Relaxed structures from a DFT study of the gas-phase oxidative addition RhCl(CO)2 + CH4 → RhH(CH3)Cl(CO)2

They can include metastable forms and fragments. Learned potentials proposed many of the starting structures.

A free molecule (3 C, 1 Cl, 4 H, 2 O and 1 Rh atoms, singlet), relaxed in ωB97X-D3(BJ):
11
pbc="F F F"
Rh 0.38 -0.279 -0.089
C -1.435 0.074 0.807
H -1.778 1.119 0.823
H -2.19 -0.559 0.324
H -1.295 -0.274 1.847
C 0.787 1.517 0.278
O 0.981 2.616 0.488
C 2.099 -0.834 -1.071
O 2.977 -1.187 -1.683
Cl -0.284 -2.463 -0.386
H -0.241 0.27 -1.338

The reactants' complex (3 C, 1 Cl, 4 H, 2 O and 1 Rh atoms, singlet), relaxed in ωB97X-D3(BJ):
11
pbc="F F F"
Rh 0.349 -0.118 -0.587
C -0.173 1.675 -0.769
O -0.489 2.764 -0.88
C 1.204 -0.113 -2.223
O 1.739 -0.144 -3.224
Cl 0.983 -2.313 -0.361
C -0.721 -0.343 1.602
H 0.333 0.004 1.498
H -1.274 -0.548 0.655
H -1.273 0.432 2.147
H -0.678 -1.296 2.142
